Relaxed structures from a DFT study of cyclo[C(CH2CH3)CH2CH2CH2CH2] adsorbed on Rh(111)

They can include metastable forms and reference structures, such as a clean host or a free molecule. Learned potentials proposed many of the starting structures, and made any amorphous part.

A slab (C7H13Rh64), relaxed in rev-vdW-DF2 with the first 32 atoms held:
84
Lattice="10.7803 0 0 -5.3901 9.336 0 0 0 25" pbc="T T F"
Rh 0 1.556 6
Rh 2.695 1.556 6
Rh 5.39 1.556 6
Rh 8.085 1.556 6
Rh -1.347 3.89 6
Rh 1.347 3.89 6
Rh 4.043 3.89 6
Rh 6.738 3.89 6
Rh -2.695 6.224 6
Rh 0 6.224 6
Rh 2.695 6.224 6
Rh 5.39 6.224 6
Rh -4.043 8.558 6
Rh -1.348 8.558 6
Rh 1.348 8.558 6
Rh 4.043 8.558 6
Rh 1.347 0.778 8.2
Rh 4.043 0.778 8.2
Rh 6.738 0.778 8.2
Rh 9.433 0.778 8.2
Rh 0 3.112 8.2
Rh 2.695 3.112 8.2
Rh 5.39 3.112 8.2
Rh 8.085 3.112 8.2
Rh -1.347 5.446 8.2
Rh 1.347 5.446 8.2
Rh 4.043 5.446 8.2
Rh 6.738 5.446 8.2
Rh -2.695 7.78 8.2
Rh 0 7.78 8.2
Rh 2.695 7.78 8.2
Rh 5.39 7.78 8.2
Rh 2.691 0.005 10.36
Rh 5.388 0.009 10.362
Rh 8.076 0.008 10.363
Rh 10.773 0.005 10.361
Rh 1.342 2.341 10.363
Rh 4.043 2.34 10.364
Rh 9.422 2.34 10.364
Rh 6.733 2.35 10.381
Rh -0.013 4.671 10.369
Rh 2.696 4.671 10.369
Rh 5.398 4.664 10.38
Rh 8.066 4.662 10.38
Rh -1.361 6.997 10.374
Rh 1.342 7.005 10.36
Rh 4.045 6.997 10.372
Rh 6.733 7.003 10.359
Rh -0.002 1.561 12.528
Rh 2.682 1.56 12.527
Rh 5.377 1.563 12.527
Rh 8.083 1.56 12.531
Rh -1.345 3.891 12.535
Rh 1.339 3.897 12.534
Rh 4.026 3.895 12.534
Rh -2.689 6.244 12.53
Rh 0.002 6.234 12.531
Rh 2.676 6.234 12.533
Rh 5.363 6.246 12.528
Rh -4.049 8.585 12.517
Rh -1.35 8.569 12.53
Rh 1.34 8.555 12.522
Rh 4.03 8.57 12.527
Rh 6.731 3.917 12.72
H -3.126 6.159 14.606
H 5.849 6.167 14.638
H 5.558 1.417 14.697
H 7.87 1.397 14.687
H -1.897 3.588 14.919
H 4.591 3.627 14.923
C 6.742 4.198 14.859
C 6.756 5.699 15.108
C 7.931 3.448 15.472
C 5.541 3.471 15.476
C 5.95 1.995 15.574
C 7.495 1.98 15.569
H 7.926 1.471 16.443
H 5.516 1.497 16.453
H 8.111 3.845 16.491
H 5.368 3.874 16.494
C 6.792 6.195 16.563
H -3.998 7.294 16.573
H 5.917 5.846 17.13
H -3.079 5.861 17.082

A slab (C7H13Rh64), relaxed in rev-vdW-DF2 with the first 32 atoms held:
84
Lattice="10.7803 0 0 -5.3901 9.336 0 0 0 25" pbc="T T F"
Rh 0 1.556 6
Rh 2.695 1.556 6
Rh 5.39 1.556 6
Rh 8.085 1.556 6
Rh -1.347 3.89 6
Rh 1.347 3.89 6
Rh 4.043 3.89 6
Rh 6.738 3.89 6
Rh -2.695 6.224 6
Rh 0 6.224 6
Rh 2.695 6.224 6
Rh 5.39 6.224 6
Rh -4.043 8.558 6
Rh -1.348 8.558 6
Rh 1.348 8.558 6
Rh 4.043 8.558 6
Rh 1.347 0.778 8.2
Rh 4.043 0.778 8.2
Rh 6.738 0.778 8.2
Rh 9.433 0.778 8.2
Rh 0 3.112 8.2
Rh 2.695 3.112 8.2
Rh 5.39 3.112 8.2
Rh 8.085 3.112 8.2
Rh -1.347 5.446 8.2
Rh 1.347 5.446 8.2
Rh 4.043 5.446 8.2
Rh 6.738 5.446 8.2
Rh -2.695 7.78 8.2
Rh 0 7.78 8.2
Rh 2.695 7.78 8.2
Rh 5.39 7.78 8.2
Rh 2.685 0.004 10.362
Rh 5.394 0.001 10.372
Rh 1.334 2.33 10.372
Rh 4.037 2.338 10.361
Rh 6.734 2.333 10.366
Rh 9.429 2.332 10.363
Rh -0.006 4.671 10.363
Rh 2.693 4.675 10.363
Rh 5.382 4.686 10.377
Rh 8.077 4.672 10.364
Rh -1.353 7.007 10.363
Rh 1.347 7.007 10.364
Rh 4.036 7.02 10.378
Rh 6.728 7.008 10.362
Rh 2.702 9.333 10.376
Rh 5.374 9.33 10.375
Rh -0.002 1.56 12.538
Rh 2.695 1.561 12.53
Rh 5.375 1.567 12.532
Rh 8.066 1.578 12.52
Rh -1.355 3.903 12.526
Rh 1.34 3.892 12.532
Rh 4.034 3.885 12.529
Rh 6.73 3.892 12.533
Rh -2.698 6.225 12.526
Rh -0.019 6.224 12.524
Rh 2.671 6.21 12.526
Rh 5.381 6.231 12.549
Rh -4.03 8.562 12.516
Rh -1.361 8.563 12.532
Rh 1.332 8.566 12.54
Rh 4.025 8.568 12.681
H 5.202 6.744 14.49
H 1.759 8.479 14.634
H -0.03 0.976 14.687
H 2.534 6.138 14.843
C 4 8.604 14.826
H 9.037 1.388 14.981
C 9.832 0.669 15.257
C 4.906 7.46 15.322
C 2.591 8.255 15.353
H 5.873 7.811 15.714
C 2.646 6.783 15.75
H 2.355 8.883 16.233
C 4.064 6.631 16.305
H 4.401 5.587 16.379
H 1.849 6.481 16.445
C 10.16 0.841 16.749
H -0.356 1.888 16.952
H 0.23 0.215 17.055
H 4.12 7.08 17.312
H 9.298 0.584 17.383

A slab (C7H13Rh64), relaxed in rev-vdW-DF2 with the first 32 atoms held:
84
Lattice="10.7803 0 0 -5.3901 9.336 0 0 0 25" pbc="T T F"
Rh 0 1.556 6
Rh 2.695 1.556 6
Rh 5.39 1.556 6
Rh 8.085 1.556 6
Rh -1.347 3.89 6
Rh 1.347 3.89 6
Rh 4.043 3.89 6
Rh 6.738 3.89 6
Rh -2.695 6.224 6
Rh 0 6.224 6
Rh 2.695 6.224 6
Rh 5.39 6.224 6
Rh -4.043 8.558 6
Rh -1.348 8.558 6
Rh 1.348 8.558 6
Rh 4.043 8.558 6
Rh 1.347 0.778 8.2
Rh 4.043 0.778 8.2
Rh 6.738 0.778 8.2
Rh 9.433 0.778 8.2
Rh 0 3.112 8.2
Rh 2.695 3.112 8.2
Rh 5.39 3.112 8.2
Rh 8.085 3.112 8.2
Rh -1.347 5.446 8.2
Rh 1.347 5.446 8.2
Rh 4.043 5.446 8.2
Rh 6.738 5.446 8.2
Rh -2.695 7.78 8.2
Rh 0 7.78 8.2
Rh 2.695 7.78 8.2
Rh 5.39 7.78 8.2
Rh 0.001 0.006 10.366
Rh 2.691 0.016 10.379
Rh 5.381 0.004 10.36
Rh 8.08 0.006 10.363
Rh -1.346 2.337 10.368
Rh 1.355 2.331 10.377
Rh 4.025 2.328 10.377
Rh 6.722 2.336 10.375
Rh -0.002 4.665 10.363
Rh 2.69 4.667 10.362
Rh 5.376 4.664 10.378
Rh 8.078 4.672 10.361
Rh -4.046 7.011 10.365
Rh -1.357 7.012 10.363
Rh 1.342 7.005 10.361
Rh 4.039 7.006 10.363
Rh -0.009 1.568 12.534
Rh 5.401 1.554 12.54
Rh 8.086 1.563 12.533
Rh -1.358 3.9 12.531
Rh 1.322 3.911 12.518
Rh 4.039 3.908 12.541
Rh 6.745 3.902 12.531
Rh -2.699 6.225 12.528
Rh -0.009 6.231 12.53
Rh 2.686 6.244 12.522
Rh 5.39 6.237 12.532
Rh -4.05 8.568 12.534
Rh -1.347 8.551 12.52
Rh 1.349 8.558 12.524
Rh 4.031 8.563 12.528
Rh 2.703 1.574 12.7
H 3.906 3.738 14.519
H 5.044 1.363 14.674
H -3.825 8.578 14.699
C 2.903 1.778 14.805
H 0.742 1.711 14.97
C 3.164 3.233 15.215
H 2.258 3.86 15.212
C 4.168 1.087 15.324
H -1.269 9.323 15.323
C 1.618 1.287 15.504
C -3.943 9.12 15.668
H -4.944 8.874 16.049
H -3.196 8.684 16.348
H 1.577 1.747 16.514
C 3.88 3.164 16.593
H 4.69 3.904 16.648
C 4.411 1.711 16.713
H 5.471 1.67 16.999
H 3.175 3.402 17.403
H 3.846 1.151 17.474

A slab (C7H13Rh64), relaxed in rev-vdW-DF2 with the first 32 atoms held:
84
Lattice="10.7803 0 0 -5.3901 9.336 0 0 0 25" pbc="T T F"
Rh 0 1.556 6
Rh 2.695 1.556 6
Rh 5.39 1.556 6
Rh 8.085 1.556 6
Rh -1.347 3.89 6
Rh 1.347 3.89 6
Rh 4.043 3.89 6
Rh 6.738 3.89 6
Rh -2.695 6.224 6
Rh 0 6.224 6
Rh 2.695 6.224 6
Rh 5.39 6.224 6
Rh -4.043 8.558 6
Rh -1.348 8.558 6
Rh 1.348 8.558 6
Rh 4.043 8.558 6
Rh 1.347 0.778 8.2
Rh 4.043 0.778 8.2
Rh 6.738 0.778 8.2
Rh 9.433 0.778 8.2
Rh 0 3.112 8.2
Rh 2.695 3.112 8.2
Rh 5.39 3.112 8.2
Rh 8.085 3.112 8.2
Rh -1.347 5.446 8.2
Rh 1.347 5.446 8.2
Rh 4.043 5.446 8.2
Rh 6.738 5.446 8.2
Rh -2.695 7.78 8.2
Rh 0 7.78 8.2
Rh 2.695 7.78 8.2
Rh 5.39 7.78 8.2
Rh 10.776 0.002 10.357
Rh -1.349 2.342 10.358
Rh 1.339 2.344 10.365
Rh 4.033 2.338 10.361
Rh 6.731 2.338 10.357
Rh -2.695 4.673 10.361
Rh -0.006 4.688 10.385
Rh 2.683 4.674 10.364
Rh 5.383 4.674 10.361
Rh -4.04 7.003 10.372
Rh -1.339 6.997 10.386
Rh 1.328 6.998 10.385
Rh 4.028 7.004 10.366
Rh -2.693 9.331 10.375
Rh -0.004 9.334 10.362
Rh 2.687 9.333 10.361
Rh -0.008 1.549 12.519
Rh 2.681 1.57 12.529
Rh 5.38 1.58 12.516
Rh 8.077 1.562 12.52
Rh -1.363 3.887 12.519
Rh 1.343 3.9 12.538
Rh 4.036 3.896 12.53
Rh 6.717 3.89 12.521
Rh -2.72 6.226 12.536
Rh 2.686 6.22 12.534
Rh 5.371 6.229 12.533
Rh -4.066 8.569 12.532
Rh -1.367 8.576 12.542
Rh 1.35 8.57 12.524
Rh 4.043 8.563 12.524
Rh -0.03 6.254 12.765
H -1.318 3.584 14.587
H -1.103 8.475 14.631
H 1.598 8.559 14.595
H 0.99 3.727 14.74
H -2.399 5.765 14.75
C -0.27 6.455 14.91
H 1.879 5.933 15.196
C -0.395 7.924 15.316
C -1.486 5.642 15.379
C -1.021 4.186 15.491
C 0.901 8.705 15.461
H 6.112 0.449 15.557
C 0.516 4.24 15.615
C 0.883 5.729 15.623
H -1.507 3.657 16.324
H -0.933 7.964 16.288
H 1.481 8.364 16.333
H -1.781 6.017 16.381
H 0.896 3.708 16.5
H 0.907 6.091 16.674

A slab (C7H13Rh64), relaxed in rev-vdW-DF2 with the first 32 atoms held:
84
Lattice="10.7803 0 0 -5.3901 9.336 0 0 0 25" pbc="T T F"
Rh 0 1.556 6
Rh 2.695 1.556 6
Rh 5.39 1.556 6
Rh 8.085 1.556 6
Rh -1.347 3.89 6
Rh 1.347 3.89 6
Rh 4.043 3.89 6
Rh 6.738 3.89 6
Rh -2.695 6.224 6
Rh 0 6.224 6
Rh 2.695 6.224 6
Rh 5.39 6.224 6
Rh -4.043 8.558 6
Rh -1.348 8.558 6
Rh 1.348 8.558 6
Rh 4.043 8.558 6
Rh 1.347 0.778 8.2
Rh 4.043 0.778 8.2
Rh 6.738 0.778 8.2
Rh 9.433 0.778 8.2
Rh 0 3.112 8.2
Rh 2.695 3.112 8.2
Rh 5.39 3.112 8.2
Rh 8.085 3.112 8.2
Rh -1.347 5.446 8.2
Rh 1.347 5.446 8.2
Rh 4.043 5.446 8.2
Rh 6.738 5.446 8.2
Rh -2.695 7.78 8.2
Rh 0 7.78 8.2
Rh 2.695 7.78 8.2
Rh 5.39 7.78 8.2
Rh -0.002 0.021 10.381
Rh 2.684 0.005 10.363
Rh 5.385 0.004 10.361
Rh 8.085 0.006 10.362
Rh -1.34 2.328 10.379
Rh 1.331 2.33 10.384
Rh 4.028 2.336 10.37
Rh 6.738 2.337 10.363
Rh -0.007 4.666 10.362
Rh 2.687 4.667 10.367
Rh 5.383 4.671 10.36
Rh 8.084 4.664 10.366
Rh -1.355 7.005 10.361
Rh 1.343 7.005 10.362
Rh 4.039 7.019 10.376
Rh 6.727 7.009 10.364
Rh 2.695 1.557 12.539
Rh 5.385 1.561 12.531
Rh 8.06 1.567 12.519
Rh -1.367 3.893 12.53
Rh 1.339 3.905 12.529
Rh 4.042 3.897 12.529
Rh 6.723 3.895 12.531
Rh -2.701 6.222 12.527
Rh -0.01 6.238 12.522
Rh 2.688 6.226 12.532
Rh 5.383 6.214 12.527
Rh -4.032 8.541 12.53
Rh -1.342 8.558 12.523
Rh 1.332 8.559 12.524
Rh 4.033 8.567 12.54
Rh 0.005 1.56 12.728
H 4.109 9.019 14.441
H 1.235 4.017 14.668
H -3.969 8.325 14.709
H 2.261 1.356 14.769
C 0.017 1.479 14.886
H -1.307 3.215 14.856
C 9.86 0.326 15.309
C 1.406 1.06 15.421
C -0.449 2.83 15.453
C 0.615 3.912 15.592
C -4.068 8.895 15.671
H 8.918 0.689 15.751
H 0.163 4.897 15.778
H 4.927 7.689 16.189
C 5.292 8.726 16.208
H -3.277 8.508 16.33
H 1.593 1.57 16.387
H 1.33 3.698 16.401
H -0.879 2.642 16.46
H 5.25 9.082 17.253
